Relaxed point defects in ZrNbP3O12 (R3c)

Each is one defect in a periodic cell, named by the atoms that it adds and removes. Nearby atoms may have rearranged, and its site needn't be the most stable one. Unless it was free, the lattice is the bulk crystal's, which may come from another functional.

One O vacancy (Nb6O71P18Zr6, charge +2), loosely relaxed in r2SCAN:
101
Lattice="0 5.0865 -7.5113 0 10.1731 7.5113 13.2152 7.6298 0" pbc="T T T"
Zr 0.017 5.103 -7.47
Nb 4.524 7.608 -6.343
O 0.877 6.468 -6.207
O 11.813 12.667 -5.865
O 2.957 7.307 -5.16
O 5.024 9.147 -5.246
P 5.598 10.573 -5.067
P 1.433 7.18 -5.008
O 0.823 8.557 -4.893
P 10.746 13.04 -4.891
O 7.086 10.46 -4.801
O 9.893 11.87 -4.52
O 4.841 11.202 -3.881
O 0.631 3.675 -3.812
Zr 8.834 10.206 -3.78
O 1.145 6.346 -3.716
O 11.506 13.579 -3.524
O 11.914 16.122 -3.085
Nb 4.285 12.708 -2.669
O 3.646 4.038 -2.563
O 7.921 8.806 -2.61
Nb 0.272 5.056 -2.464
O 10.502 9.969 -2.546
O 1.441 9.688 -2.43
O 8.066 11.603 -2.432
P 11.476 14.862 -2.435
O 12.598 19.145 -2.423
O 3.03 11.499 -1.698
O 10.178 14.931 -1.714
O 12.228 11.483 -1.584
O 12.606 14.238 -1.576
O 8.341 6.63 -1.515
O 5.803 12.233 -1.526
O 3.813 14.222 -1.5
P 3.275 4.675 -1.264
O 1.685 4.832 -1.281
P 7.701 8.027 -1.337
P 2.346 10.169 -1.326
P 11.261 10.283 -1.287
P 7.328 12.23 -1.285
P 11.953 19.883 -1.279
O 7.796 16.659 -1.187
O 3.831 6.062 -1.146
O 6.223 7.884 -1.058
O 3.398 9.14 -1.01
O 7.786 13.642 -1.034
O 12.115 9.102 -0.864
O 10.323 10.715 -0.153
O 8.404 8.706 -0.14
O 1.459 10.449 -0.063
Zr 8.744 15.21 -0.133
O 3.519 3.792 -0.049
Zr 4.465 7.677 -0.025
O 7.542 11.375 -0.008
O 3.899 16.267 -0.035
O 6.121 18.101 -0.013
O 12.125 19.022 0.019
O 9.517 16.797 1.033
O 2.72 7.38 1.129
Nb 8.741 10.277 1.068
O 9.864 14 1.089
O 5.367 6.286 1.191
O 0.943 13.796 1.191
O 5.047 9.098 1.327
Nb 0.033 10.378 1.299
O 7.281 15.08 1.289
O 0.951 8.855 2.086
O 9.948 9.165 2.199
O 9.287 11.824 2.152
O 11.62 17.422 2.151
O 7.262 9.76 2.258
P 10.027 13.172 2.341
O 5.568 16.577 2.262
P 10.05 17.407 2.306
P 1.91 7.645 2.363
P 5.734 9.698 2.525
O 0.513 11.726 2.503
P 1.252 13.128 2.486
P 6.372 15.273 2.472
O 9.58 18.833 2.523
O 11.505 12.945 2.568
O 5.409 14.121 2.606
O 1.049 6.453 2.73
O 5.238 11.108 2.75
O 2.708 12.86 2.661
O 2.796 8.061 3.551
O 9.393 13.829 3.578
O 9.759 16.551 3.551
Zr 13.183 12.631 3.674
Zr 4.466 12.698 3.748
O 5.499 8.827 3.772
O 7.176 15.477 3.767
Nb 8.837 15.284 4.849
O 3.476 11.389 5.016
O 6.046 12.722 5.017
O 10.45 14.947 5.942
O 7.874 14.043 6.038
P 3.219 10.552 6.241
P 6.949 12.821 6.218
O 1.722 10.392 6.46
O 12.518 16.18 6.48

One O vacancy (Nb6O71P18Zr6, charge +1, atomic moments summing to 0.9 μB), loosely relaxed in r2SCAN:
101
Lattice="0 5.0865 -7.5113 0 10.1731 7.5113 13.2152 7.6298 0" pbc="T T T"
Zr 0.034 5.086 -7.433
Nb 4.491 7.634 -6.364
O 0.904 6.496 -6.247
O 11.849 12.697 -5.804
O 2.939 7.361 -5.17
O 5.053 9.147 -5.244
P 5.62 10.573 -5.069
P 1.411 7.202 -5.017
O 0.78 8.58 -4.93
O 7.109 10.477 -4.799
P 10.769 13.056 -4.838
O 9.935 11.869 -4.464
O 4.858 11.201 -3.885
O 0.783 3.57 -3.753
Zr 8.853 10.21 -3.763
O 1.111 6.387 -3.747
O 11.485 13.631 -3.482
O 11.875 16.175 -3.074
Nb 4.285 12.703 -2.672
O 3.639 4.014 -2.577
O 7.893 8.813 -2.623
Nb 0.177 5.1 -2.485
O 1.445 9.681 -2.46
O 10.47 9.9 -2.508
O 8.074 11.599 -2.413
P 11.487 14.918 -2.373
O 12.596 19.157 -2.428
O 3.039 11.48 -1.709
O 10.16 14.991 -1.694
O 12.174 11.461 -1.591
O 8.343 6.644 -1.525
O 5.805 12.223 -1.522
O 3.818 14.215 -1.503
O 12.598 14.367 -1.489
P 2.351 10.148 -1.352
P 3.211 4.675 -1.292
P 7.686 8.034 -1.347
P 11.263 10.254 -1.273
P 7.328 12.234 -1.275
P 11.95 19.886 -1.278
O 1.69 4.87 -1.24
O 3.877 6.03 -1.165
O 7.82 16.682 -1.197
O 6.21 7.874 -1.073
O 3.398 9.115 -1.035
O 7.773 13.654 -1.037
O 12.11 9.072 -0.837
O 3.549 3.786 -0.073
O 8.379 8.714 -0.149
O 1.458 10.417 -0.09
O 10.315 10.675 -0.131
Zr 8.741 15.224 -0.137
Zr 4.45 7.638 -0.045
O 7.55 11.397 0.01
O 3.883 16.263 -0.041
O 6.132 18.088 -0.009
O 12.122 19.01 0.008
O 9.519 16.802 1.039
O 2.73 7.365 1.13
Nb 8.75 10.267 1.08
O 9.827 13.991 1.089
O 5.387 6.282 1.188
O 0.956 13.799 1.221
O 5.049 9.076 1.316
Nb 0.045 10.359 1.279
O 7.264 15.113 1.274
O 0.951 8.829 2.072
O 9.931 9.142 2.211
O 9.296 11.815 2.171
O 11.623 17.428 2.151
O 7.257 9.749 2.256
P 10.017 13.173 2.342
O 5.53 16.576 2.26
P 10.057 17.415 2.309
P 1.912 7.63 2.359
P 5.726 9.687 2.513
O 0.569 11.691 2.457
O 2.781 12.786 2.545
P 1.314 13.112 2.508
P 6.357 15.292 2.463
O 9.589 18.843 2.528
O 11.501 12.979 2.554
O 5.427 14.117 2.614
O 1.059 6.44 2.737
O 5.236 11.094 2.749
O 2.797 8.054 3.548
O 9.385 13.832 3.58
O 9.769 16.559 3.554
Zr 13.168 12.629 3.673
Zr 4.45 12.703 3.745
O 7.182 15.505 3.749
O 5.492 8.816 3.766
Nb 8.832 15.293 4.843
O 3.467 11.369 5.004
O 6.048 12.704 5.016
O 10.443 14.945 5.94
O 7.854 14.062 6.023
P 3.209 10.543 6.235
P 6.944 12.826 6.215
O 1.715 10.361 6.454
O 12.502 16.182 6.501

One Zr vacancy (Nb6O72P18Zr5, charge -4), loosely relaxed in r2SCAN:
101
Lattice="0 5.0865 -7.5113 0 10.1731 7.5113 13.2152 7.6298 0" pbc="T T T"
Nb 4.323 7.551 -6.38
O 0.405 6.647 -6.26
O 11.522 11.932 -6.208
O 2.755 7.205 -5.361
O 4.782 9.15 -5.217
P 10.766 12.617 -5.173
P 1.165 7.169 -5.14
P 5.47 10.508 -5.011
O 6.96 10.302 -4.864
O 0.865 8.645 -4.811
O 9.501 11.844 -4.731
O 0.611 3.614 -3.965
O 11.592 12.965 -3.877
O 1.025 6.366 -3.8
Zr 8.727 10.25 -3.791
O 4.889 11.181 -3.758
Nb 13.201 12.649 -2.757
O 7.757 8.777 -2.62
O 10.335 10.162 -2.616
Nb 4.324 12.785 -2.59
O 12.279 16.383 -2.554
O 3.794 4.041 -2.544
O 1.616 10.027 -2.519
O 7.918 11.567 -2.412
O 1.6 4.724 -1.562
O 12.186 11.414 -1.611
O 8.277 6.626 -1.504
O 3.3 11.516 -1.496
O 3.738 14.209 -1.475
O 12.691 14.173 -1.487
P 11.229 10.197 -1.364
O 5.873 12.479 -1.395
P 12.054 19.994 -1.388
P 3.108 4.623 -1.336
P 7.596 8.003 -1.347
P 2.472 10.232 -1.305
P 12.064 15.561 -1.303
P 7.39 12.259 -1.187
O 3.657 6.02 -1.065
O 6.129 7.764 -1.051
O 3.433 9.071 -1.129
O 10.559 15.382 -1.085
O 7.8 16.684 -1.107
O 11.843 8.932 -1.021
O 8.045 13.626 -1.036
O 8.28 8.703 -0.167
O 10.246 10.736 -0.205
O 12.136 18.963 -0.184
O 3.352 3.724 -0.102
O 12.685 16.242 -0.07
O 6.011 18.131 -0.092
Zr 4.365 7.625 -0.002
O 1.621 10.421 -0.05
Zr 8.812 15.255 -0.04
O 3.963 16.193 -0.002
O 7.578 11.415 0.074
Nb 8.925 10.156 1.073
Nb 13.164 17.917 1.085
O 2.681 7.573 1.186
O 1.594 14 1.182
O 7.196 15.171 1.241
O 9.49 16.798 1.174
O 5.216 6.284 1.283
O 5.116 9.1 1.262
O 9.718 13.931 1.277
O 10.132 8.949 1.938
O 0.508 11.837 2.044
O 11.588 17.573 2.237
O 1.005 9.036 2.282
O 7.343 9.644 2.272
O 9.265 11.696 2.305
P 1.38 13.141 2.334
O 5.528 16.657 2.321
P 1.853 7.769 2.439
P 10.061 17.444 2.413
P 5.817 9.701 2.462
P 9.99 13.051 2.471
P 6.346 15.353 2.476
O 5.385 11.143 2.63
O 11.473 12.78 2.575
O 5.386 14.189 2.594
O 9.466 18.819 2.609
O 0.969 6.563 2.66
O 2.688 12.557 2.912
O 9.809 16.545 3.639
O 2.792 7.965 3.651
O 5.462 8.878 3.728
Zr 4.516 12.684 3.726
Zr 13.208 12.676 3.698
O 9.444 13.719 3.75
O 7.225 15.483 3.731
O 6.251 12.799 4.899
O 12.383 14.084 4.88
Nb 8.898 15.281 4.932
O 4.013 11.313 5.078
O 10.474 15.112 5.976
P 3.228 10.621 6.193
O 1.791 10.789 6.172
P 6.951 12.852 6.228
O 7.917 14.072 6.156
O 12.811 16.128 6.292

One Zr vacancy (Nb6O72P18Zr5, charge -3, atomic moments summing to 0.9 μB), loosely relaxed in r2SCAN:
101
Lattice="0 5.0865 -7.5113 0 10.1731 7.5113 13.2152 7.6298 0" pbc="T T T"
Nb 4.392 7.573 -6.405
O 0.537 6.326 -6.161
O 11.525 11.987 -6.201
O 2.807 7.189 -5.329
O 4.822 9.16 -5.239
P 1.271 7.051 -5.052
P 10.778 12.647 -5.142
P 5.502 10.526 -5.02
O 0.726 8.475 -4.947
O 6.988 10.328 -4.835
O 9.586 11.825 -4.62
O 0.558 3.574 -3.876
O 11.657 13.039 -3.884
Zr 8.75 10.221 -3.751
O 4.883 11.194 -3.783
O 1.139 6.311 -3.71
Nb 13.153 12.66 -2.656
O 3.708 4.026 -2.553
O 7.758 8.748 -2.623
O 1.671 9.944 -2.639
Nb 4.31 12.785 -2.606
O 12.312 16.395 -2.553
O 10.355 10.003 -2.535
O 7.958 11.535 -2.367
O 12.085 11.476 -1.59
O 1.551 4.697 -1.49
O 8.317 6.619 -1.49
O 3.263 11.502 -1.546
O 3.743 14.221 -1.477
O 12.695 14.202 -1.465
P 2.469 10.193 -1.385
O 5.868 12.458 -1.432
P 12.087 19.973 -1.423
P 3.072 4.614 -1.32
P 7.604 7.982 -1.343
P 11.209 10.199 -1.279
P 12.047 15.592 -1.302
O 3.442 9.055 -1.159
P 7.382 12.248 -1.175
O 3.628 6.009 -1.07
O 6.139 7.726 -1.057
O 10.544 15.397 -1.133
O 7.783 16.681 -1.106
O 8.023 13.622 -1.028
O 11.974 9.052 -0.823
O 8.265 8.704 -0.161
O 1.564 10.384 -0.163
O 10.199 10.748 -0.172
O 12.12 18.942 -0.219
O 3.353 3.718 -0.092
O 6.04 18.173 -0.082
Zr 4.372 7.615 -0.018
Zr 8.811 15.249 -0.049
O 4.003 16.232 -0.042
O 12.638 16.254 -0.049
O 7.538 11.417 0.101
Nb 13.167 17.933 1.048
Nb 8.867 10.152 1.103
O 2.69 7.558 1.175
O 5.088 9.117 1.241
O 9.752 13.912 1.232
O 9.529 16.793 1.157
O 5.259 6.292 1.266
O 7.223 15.152 1.26
O 1.498 14.311 1.355
O 0.516 11.956 1.918
O 10.088 8.95 1.977
O 1.01 9.047 2.237
O 11.611 17.622 2.225
O 7.298 9.66 2.284
O 9.244 11.702 2.305
O 5.559 16.669 2.298
P 1.846 7.766 2.415
P 9.99 13.048 2.444
P 1.311 13.235 2.383
P 10.08 17.46 2.394
P 5.767 9.718 2.45
P 6.366 15.361 2.484
O 0.953 6.555 2.614
O 5.334 11.16 2.622
O 11.471 12.751 2.566
O 5.391 14.214 2.621
O 9.472 18.83 2.587
O 2.684 12.676 2.772
Zr -0.001 5.017 3.646
O 2.758 7.961 3.645
O 9.834 16.566 3.624
O 5.411 8.893 3.712
Zr 4.49 12.705 3.717
O 9.451 13.744 3.707
O 7.236 15.511 3.74
O 6.195 12.788 4.922
O 12.462 14.064 4.853
Nb 8.921 15.295 4.908
O 3.879 11.329 5.018
O 10.52 15.106 5.913
O 7.931 14.063 6.109
P 3.209 10.622 6.197
P 6.957 12.858 6.218
O 1.769 10.751 6.281
O 12.855 16.096 6.299

One Nb vacancy (Nb5O72P18Zr6, charge -5), loosely relaxed in r2SCAN:
101
Lattice="0 5.0865 -7.5113 0 10.1731 7.5113 13.2152 7.6298 0" pbc="T T T"
Nb 4.572 7.681 -6.461
O 11.479 12.676 -6.315
O 0.771 6.496 -6.105
O 2.888 7.644 -5.633
O 5.219 9.127 -5.225
P 5.683 10.587 -5.087
P 1.483 7.222 -4.965
P 10.754 12.878 -4.976
O 7.175 10.602 -4.858
O 0.762 8.583 -4.829
O 10.039 11.528 -4.703
O 0.415 3.451 -3.891
O 4.925 11.197 -3.882
O 11.486 13.522 -3.897
Zr 13.162 17.68 -3.754
O 1.771 6.493 -3.739
Zr 8.913 10.192 -3.736
O 1.711 10.111 -2.654
Nb 4.331 12.725 -2.679
O 3.799 4.162 -2.646
O 7.668 8.874 -2.588
O 8.179 11.664 -2.483
O 10.398 9.8 -2.443
O 12.356 16.408 -2.432
O 8.242 6.654 -1.604
O 5.981 12.462 -1.637
O 3.837 14.277 -1.591
O 3.388 11.478 -1.472
P 7.426 7.974 -1.408
P 2.468 10.227 -1.365
P 3.097 4.548 -1.328
O 5.959 7.6 -1.301
O 11.594 11.738 -1.251
P 7.492 12.297 -1.305
O 8.077 16.643 -1.337
P 11.958 20.029 -1.292
O 3.353 9.018 -1.165
P 11.226 10.333 -1.243
P 12.231 15.501 -1.189
O 1.75 4.065 -1.091
O 3.42 6.043 -1.12
O 8.044 13.69 -1.091
O 10.709 15.193 -1.087
O 12.278 9.254 -0.976
O 13.181 14.417 -1.031
O 4.085 3.878 -0.243
O 1.551 10.427 -0.166
O 3.974 16.29 -0.156
Zr 4.26 7.522 -0.107
O 7.888 8.601 -0.097
O 7.602 11.437 -0.056
Zr 8.981 15.219 -0.109
O 10.16 10.149 -0.029
O 12.435 16.534 0.017
O 6.369 17.817 0.018
O 12.176 19.268 0.024
Zr 13.19 7.755 0.078
O 4.982 9.126 1.077
Nb 8.677 10.055 1.114
O 0.903 13.877 1.118
Nb 13.196 17.88 1.142
O 5.343 6.271 1.167
O 7.274 15.226 1.156
O 9.678 16.734 1.151
O 2.746 7.405 1.296
O 9.718 13.852 1.261
O 0.767 11.658 2.144
O 9.491 8.73 2.178
O 1.04 8.944 2.234
P 5.51 9.773 2.328
O 7.029 9.898 2.259
O 9.22 11.626 2.272
O 5.43 16.482 2.275
P 6.402 15.307 2.379
P 10.127 17.388 2.435
O 11.634 17.693 2.384
P 1.807 7.631 2.454
O 4.9 11.133 2.55
P 9.92 12.977 2.47
P 1.16 13.172 2.455
O 0.839 6.495 2.626
O 2.71 13.08 2.584
O 5.626 14.017 2.573
O 9.372 18.683 2.644
O 11.39 12.755 2.726
O 5.219 8.865 3.553
O 7.27 15.562 3.638
O 9.905 16.434 3.63
O 2.652 7.808 3.748
Zr 4.354 12.812 3.684
O 9.301 13.669 3.71
O 3.415 11.432 4.924
Nb 8.82 15.254 4.862
O 6.044 12.466 5.023
O 12.557 14.205 5.05
O 7.759 14.02 5.951
O 10.403 14.991 5.988
P 3.209 10.608 6.17
P 7.021 12.654 6.154
O 12.449 16.364 6.32
O 1.748 10.411 6.45

One Nb vacancy (Nb5O72P18Zr6, charge -4, atomic moments summing to 0.8 μB), loosely relaxed in r2SCAN:
101
Lattice="0 5.0865 -7.5113 0 10.1731 7.5113 13.2152 7.6298 0" pbc="T T T"
Nb 4.543 7.653 -6.443
O 11.485 12.638 -6.332
O 0.744 6.495 -6.089
O 2.875 7.589 -5.577
O 5.176 9.116 -5.238
P 5.654 10.572 -5.092
P 10.746 12.84 -5.003
P 1.442 7.232 -4.948
O 7.147 10.579 -4.87
O 0.752 8.607 -4.848
O 10 11.51 -4.746
O 0.552 3.573 -3.851
O 4.91 11.18 -3.878
O 11.511 13.422 -3.899
Zr 13.156 17.709 -3.752
O 1.683 6.525 -3.692
Zr 8.883 10.178 -3.75
O 3.86 4.169 -2.678
Nb 4.343 12.714 -2.676
O 7.641 8.864 -2.611
O 1.679 10.116 -2.614
O 10.377 9.771 -2.452
O 8.184 11.651 -2.48
O 12.34 16.418 -2.439
O 8.236 6.66 -1.603
O 5.986 12.446 -1.63
O 3.843 14.274 -1.593
O 3.384 11.484 -1.47
P 3.113 4.547 -1.397
P 7.429 7.985 -1.41
O 11.639 11.721 -1.37
O 1.72 4.063 -1.314
O 5.964 7.616 -1.264
P 2.458 10.243 -1.339
P 11.22 10.33 -1.28
P 7.501 12.298 -1.306
O 8.064 16.659 -1.291
P 11.952 20.029 -1.281
P 12.232 15.516 -1.199
O 3.403 6.03 -1.137
O 3.331 9.027 -1.138
O 8.048 13.695 -1.107
O 13.188 14.421 -1.079
O 10.721 15.199 -1.067
O 12.27 9.252 -0.988
O 3.93 3.832 -0.234
Zr 4.249 7.522 -0.106
O 7.935 8.633 -0.123
O 1.561 10.474 -0.124
Zr 8.978 15.214 -0.102
O 3.975 16.268 -0.136
O 10.189 10.214 -0.04
O 7.622 11.453 -0.045
O 12.482 16.524 0.019
O 6.313 17.864 0.006
O 12.176 19.26 0.032
Zr 13.181 7.771 0.06
O 4.988 9.101 1.09
Nb 8.7 10.079 1.106
O 5.304 6.252 1.164
O 0.905 13.889 1.158
O 7.272 15.236 1.154
O 9.684 16.72 1.156
Nb 13.196 17.887 1.155
O 2.72 7.418 1.278
O 9.702 13.843 1.263
O 9.543 8.751 2.164
O 7.059 9.862 2.243
O 0.713 11.691 2.226
O 1.048 8.973 2.252
P 5.542 9.739 2.333
O 9.22 11.626 2.292
O 5.422 16.476 2.273
P 6.409 15.306 2.382
P 10.125 17.381 2.436
O 11.634 17.683 2.378
P 1.812 7.652 2.458
P 9.914 12.983 2.481
P 1.215 13.166 2.458
O 0.837 6.521 2.639
O 4.945 11.108 2.559
O 2.743 13.04 2.596
O 5.637 14.012 2.569
O 9.372 18.678 2.636
O 11.389 12.767 2.725
O 5.26 8.844 3.565
O 7.267 15.567 3.642
O 9.907 16.436 3.637
O 2.675 7.823 3.736
Zr 4.428 12.768 3.689
O 9.3 13.676 3.72
O 3.431 11.443 4.945
Nb 8.823 15.266 4.87
O 6.067 12.465 5.018
O 12.538 14.207 5.055
O 7.758 14.035 5.963
O 10.4 15.008 6.008
P 3.217 10.596 6.178
P 7.02 12.674 6.17
O 12.47 16.356 6.339
O 1.753 10.412 6.461

One interstitial O atom (Nb6O73P18Zr6, charge -2), loosely relaxed in r2SCAN:
103
Lattice="0 5.0865 -7.5113 0 10.1731 7.5113 13.2152 7.6298 0" pbc="T T T"
Nb 4.426 7.628 -6.368
O 0.795 6.403 -6.191
O 11.624 12.519 -6.236
O 4.968 9.174 -5.289
O 2.851 7.364 -5.209
P 5.611 10.564 -5.05
P 1.316 7.187 -5.02
O 0.623 8.524 -4.973
P 10.763 12.807 -5.035
O 7.106 10.379 -4.899
O 9.868 11.623 -4.746
O 0.504 3.794 -3.898
Zr 0.065 10.126 -3.782
Zr 8.826 10.134 -3.784
O 5.003 11.134 -3.763
O 11.611 13.178 -3.807
O 1.111 6.437 -3.691
O 2.045 9.906 -3.077
O 7.759 8.83 -2.559
Nb 4.342 12.678 -2.638
Nb 13.197 12.785 -2.597
O 3.746 4.073 -2.503
O 10.421 9.885 -2.482
O 8.145 11.642 -2.496
O 12.475 16.469 -2.4
P 2.454 10.127 -1.636
O 3.326 11.433 -1.552
O 12.073 11.515 -1.574
O 1.556 4.699 -1.482
O 8.342 6.644 -1.507
O 5.989 12.443 -1.533
O 3.866 14.225 -1.498
O 12.694 14.223 -1.419
P 3.084 4.633 -1.274
P 7.583 7.981 -1.325
P 11.268 10.231 -1.285
P 7.51 12.311 -1.305
P 12.026 19.893 -1.314
O 3.367 8.998 -1.189
P 12.126 15.662 -1.162
O 6.12 7.698 -1.084
O 8.104 13.685 -1.085
O 10.606 15.502 -1.104
O 7.788 16.698 -1.083
O 3.602 6.023 -0.996
O 12.234 9.114 -0.973
O 1.179 10.282 -0.853
O 3.323 3.713 -0.058
O 8.213 8.681 -0.099
O 10.363 10.523 -0.071
O 5.974 18.126 -0.111
O 12.238 19.087 -0.062
Zr 4.331 7.676 -0.008
O 7.703 11.432 -0.044
Zr 0.03 15.21 -0.024
Zr 8.887 15.306 -0.025
O 3.876 16.217 0.008
O 12.722 16.17 0.115
O 5.125 9.197 1.14
Nb 8.768 10.186 1.116
Nb 0.428 10.253 1.146
O 1.039 13.849 1.148
O 2.706 7.642 1.229
O 9.84 13.905 1.197
O 9.563 16.76 1.22
O 5.302 6.363 1.289
O 7.246 15.082 1.265
O 2.123 10.565 1.385
O 9.866 8.949 2.178
O 9.295 11.709 2.234
O 5.541 16.618 2.234
O 7.218 9.841 2.281
O 11.702 17.542 2.319
P 5.671 9.758 2.424
O 0.203 11.882 2.417
P 10.012 13.072 2.44
P 10.232 17.408 2.428
O 1.075 6.307 2.5
P 1.819 7.627 2.461
O 0.79 8.729 2.505
P 1.1 13.105 2.468
P 6.373 15.323 2.467
O 5.389 14.181 2.641
O 5.149 11.155 2.668
O 11.468 12.801 2.72
O 9.52 18.748 2.664
O 2.564 12.867 2.812
O 5.369 8.84 3.619
O 9.328 13.734 3.649
O 2.764 7.771 3.705
Zr 4.38 12.741 3.715
O 7.206 15.55 3.732
O 9.86 16.49 3.667
O 6.087 12.628 4.929
O 12.655 14.222 4.942
Nb 8.902 15.288 4.866
O 3.561 11.405 5.057
O 10.477 14.901 5.926
O 7.793 14.069 6.026
P 3.248 10.536 6.241
P 6.904 12.819 6.18
O 1.754 10.384 6.396
O 12.504 16.249 6.351

One interstitial O atom (Nb6O73P18Zr6, charge -1, atomic moments summing to 0.8 μB), loosely relaxed in r2SCAN:
103
Lattice="0 5.0865 -7.5113 0 10.1731 7.5113 13.2152 7.6298 0" pbc="T T T"
Nb 4.425 7.632 -6.366
O 0.799 6.39 -6.182
O 11.625 12.514 -6.234
O 4.96 9.18 -5.282
O 2.856 7.356 -5.2
P 1.326 7.174 -5.014
O 0.644 8.521 -4.961
P 5.611 10.565 -5.047
P 10.766 12.805 -5.033
O 7.104 10.379 -4.894
O 9.873 11.621 -4.74
O 0.502 3.738 -3.893
Zr 8.825 10.137 -3.781
O 4.999 11.147 -3.764
O 11.625 13.17 -3.808
O 1.112 6.417 -3.69
O 1.973 9.964 -3.002
O 7.763 8.824 -2.567
Nb 4.386 12.706 -2.639
Nb 13.201 12.762 -2.602
O 3.739 4.076 -2.507
O 10.428 9.873 -2.485
O 8.155 11.636 -2.497
O 12.501 16.485 -2.399
P 2.491 10.17 -1.602
O 12.079 11.504 -1.576
O 1.551 4.693 -1.483
O 8.344 6.642 -1.515
O 3.357 11.457 -1.536
O 6.008 12.454 -1.535
O 3.886 14.234 -1.499
O 12.707 14.228 -1.412
P 3.08 4.634 -1.274
P 7.587 7.981 -1.329
P 11.273 10.217 -1.287
P 7.529 12.307 -1.304
P 11.998 19.875 -1.316
O 3.368 9.012 -1.187
P 12.118 15.652 -1.197
O 6.123 7.698 -1.086
O 8.124 13.681 -1.094
O 10.606 15.508 -1.125
O 7.79 16.699 -1.08
O 3.589 6.027 -0.993
O 12.24 9.1 -0.974
O 1.25 10.371 -0.724
O 3.322 3.716 -0.059
O 8.219 8.679 -0.104
O 10.37 10.515 -0.072
O 5.975 18.129 -0.107
O 12.187 19.041 -0.052
Zr 4.347 7.662 -0.013
O 7.709 11.431 -0.045
Zr 0.031 15.204 -0.013
Zr 8.874 15.296 -0.036
O 3.875 16.222 0.01
O 12.702 16.193 0.099
O 5.116 9.198 1.138
Nb 0.216 10.216 1.119
Nb 8.778 10.18 1.112
O 2.704 7.672 1.232
O 2.104 10.556 1.202
O 1.003 13.791 1.151
O 9.84 13.913 1.191
O 9.569 16.757 1.211
O 5.299 6.364 1.29
O 7.246 15.08 1.259
O 9.874 8.949 2.185
O 9.291 11.712 2.228
O 5.545 16.62 2.231
O 7.219 9.845 2.271
O 11.7 17.519 2.299
P 5.677 9.767 2.412
O 0.26 11.79 2.427
P 9.994 13.077 2.433
P 10.208 17.393 2.431
O 1.027 6.408 2.523
P 1.843 7.686 2.476
O 0.863 8.856 2.51
P 1.109 13.065 2.472
P 6.37 15.324 2.458
O 5.392 14.182 2.644
O 5.138 11.157 2.66
O 11.454 12.814 2.721
O 9.547 18.75 2.656
O 2.573 12.816 2.79
O 5.378 8.851 3.615
O 9.313 13.74 3.641
Zr 0.049 5.049 3.683
O 2.774 7.812 3.715
Zr 4.392 12.745 3.729
O 7.211 15.556 3.723
O 9.878 16.486 3.665
O 6.086 12.62 4.934
Nb 8.87 15.28 4.866
O 12.662 14.188 4.975
O 3.547 11.408 5.057
O 10.463 14.877 5.924
O 7.786 14.069 6.024
P 3.249 10.538 6.245
P 6.9 12.815 6.186
O 1.757 10.358 6.408
O 12.493 16.211 6.388

One interstitial Zr atom (Nb6O72P18Zr7, charge +4), loosely relaxed in r2SCAN:
103
Lattice="0 5.0865 -7.5113 0 10.1731 7.5113 13.2152 7.6298 0" pbc="T T T"
Nb 4.396 7.668 -6.453
O 11.488 12.474 -6.387
O 0.566 6.532 -6.197
O 2.849 7.099 -5.411
O 4.841 9.139 -5.236
P 5.518 10.523 -5.061
P 10.716 12.728 -5.117
P 1.337 7.129 -5.046
O 6.998 10.327 -4.893
O 0.942 8.563 -4.752
O 9.821 11.564 -4.798
O 11.727 12.968 -3.959
O 0.781 3.462 -3.811
O 1.148 6.259 -3.784
Zr 8.738 10.14 -3.803
O 4.89 11.186 -3.796
Zr 0.02 10.103 -3.74
Nb 13.208 12.679 -2.683
O 7.716 8.801 -2.584
O 8.04 11.665 -2.613
Nb 4.526 12.702 -2.586
O 12.241 16.361 -2.607
O 3.592 3.887 -2.395
O 10.291 9.918 -2.436
O 1.358 10.062 -2.072
O 12.113 11.433 -1.674
O 3.266 11.593 -1.581
O 3.935 14.302 -1.608
O 8.252 6.607 -1.532
O 12.664 14.167 -1.519
O 1.498 4.764 -1.432
O 6.006 12.41 -1.431
P 12.036 15.551 -1.367
P 11.889 19.966 -1.412
P 7.65 8.015 -1.305
P 11.264 10.185 -1.33
P 7.583 12.31 -1.346
P 3.006 4.68 -1.225
O 3.638 6.059 -1.226
O 3.505 9.135 -1.156
P 2.53 10.288 -1.171
O 8.12 13.71 -1.215
O 12.211 9.026 -1.124
O 10.591 15.466 -1.005
O 6.2 7.862 -0.86
O 7.831 16.74 -0.933
O 3.885 16.557 -0.531
O 8.447 8.692 -0.174
O 12.806 16.253 -0.164
O 12.308 19.052 -0.154
Zr 4.363 7.576 -0.101
O 7.888 11.461 -0.113
O 5.986 18.264 -0.094
Zr 13.17 7.62 -0.023
O 10.516 10.51 -0.007
Zr 8.824 15.193 -0.001
O 3.289 3.936 0.074
O 2.009 10.508 0.316
Nb 13.067 17.754 0.981
O 2.624 7.365 1.102
Nb 8.901 10.188 1.073
O 0.912 13.726 1.186
O 9.827 13.833 1.18
O 7.164 14.884 1.194
O 5.211 6.317 1.263
O 4.566 9.232 1.421
O 9.422 16.634 1.368
O 7.041 9.864 1.926
O 5.537 16.576 2.038
O 11.623 17.468 2.14
O 9.86 8.925 2.239
O 1.136 8.996 2.233
O 9.332 11.671 2.296
P 1.988 7.666 2.425
P 5.649 9.7 2.441
O 0.79 11.467 2.379
P 1.263 12.987 2.426
P 10.054 13.044 2.443
P 6.406 15.355 2.397
Zr 2.805 10.438 2.456
O 2.813 12.635 2.473
P 10.071 17.342 2.509
O 11.542 12.793 2.641
O 9.572 18.745 2.664
O 4.937 11.063 2.763
O 5.437 14.245 2.828
O 1.215 6.536 2.988
O 2.997 8.329 3.443
O 7.329 15.695 3.573
O 5.633 8.805 3.677
O 9.445 13.776 3.662
O 10.017 16.529 3.802
Zr 4.523 12.867 3.874
O 3.119 11.128 4.564
O 12.374 14.192 4.869
Nb 8.837 15.274 4.866
O 6.031 12.385 5.056
O 7.696 14.038 5.855
P 3.148 10.542 6.024
O 10.358 14.932 6.113
P 6.904 12.781 6.253
O 12.506 16.225 6.318
O 1.735 10.279 6.449
